Relaxed surfaces of GdP (Fm-3m)

Miller indices refer to the conventional cell with roughly a = 5.7 Å. A slab's termination, or an adsorbate's site, needn't be the most stable one. Unless it was free, the lattice is the bulk crystal's, which may come from another functional.

A (100) slab (6 Gd and 6 P atoms), relaxed in RPBE:
12
Lattice="4.0923 0 0 0 8.1922 0 0 0 21.2101" pbc="T T F"
P 2.046 2.048 7.697
P 2.046 6.144 7.697
Gd 0 0 7.8
Gd 0 4.096 7.8
Gd 2.046 2.044 10.605
P 0 4.092 10.605
Gd 2.046 6.14 10.605
P 0 8.188 10.605
Gd 0 4.088 13.411
Gd 0 8.185 13.411
P 2.046 2.041 13.513
P 2.046 6.137 13.513

A (100) slab with H added as an adsorbate (12 Gd, 1 H and 12 P atoms), relaxed in RPBE with the first 16 atoms held:
25
Lattice="8.1845 0 0 0 8.1922 0 0 0 21.2101" pbc="T T F"
P 2.046 2.048 6.447
P 6.138 2.048 6.447
P 2.046 6.144 6.447
P 6.138 6.144 6.447
Gd 0 0 6.55
Gd 4.092 0 6.55
Gd 0 4.096 6.55
Gd 4.092 4.096 6.55
Gd 2.046 2.044 9.355
Gd 6.138 2.044 9.355
P 0 4.092 9.355
P 4.092 4.092 9.355
Gd 2.046 6.14 9.355
Gd 6.138 6.14 9.355
P 0 8.188 9.355
P 4.092 8.188 9.355
Gd 4.098 0.031 12.119
Gd 8.109 0.051 12.147
Gd 4.098 4.048 12.119
Gd 8.109 4.028 12.147
P 2.019 2.04 12.293
P 6.099 2.04 12.291
P 1.958 6.136 12.337
P 6.11 6.136 12.292
H 2.992 6.139 13.373

A (100) slab with CH3 added as an adsorbate (1 C, 12 Gd, 3 H and 12 P atoms), relaxed in RPBE with the first 16 atoms held:
28
Lattice="8.1845 0 0 0 8.1922 0 0 0 21.2101" pbc="T T F"
P 2.046 2.048 6.447
P 6.138 2.048 6.447
P 2.046 6.144 6.447
P 6.138 6.144 6.447
Gd 0 0 6.55
Gd 4.092 0 6.55
Gd 0 4.096 6.55
Gd 4.092 4.096 6.55
Gd 2.046 2.044 9.355
Gd 6.138 2.044 9.355
P 0 4.092 9.355
P 4.092 4.092 9.355
Gd 2.046 6.14 9.355
Gd 6.138 6.14 9.355
P 0 8.188 9.355
P 4.092 8.188 9.355
Gd 4.108 0.03 12.119
Gd 8.111 0.041 12.127
Gd 4.107 4.047 12.118
Gd 8.112 4.036 12.127
P 2.022 2.038 12.305
P 6.105 2.039 12.294
P 6.115 6.135 12.296
P 2.01 6.134 12.425
C 2.522 6.152 14.284
H 3.119 5.273 14.582
H 3.11 7.041 14.57
H 1.621 6.152 14.913
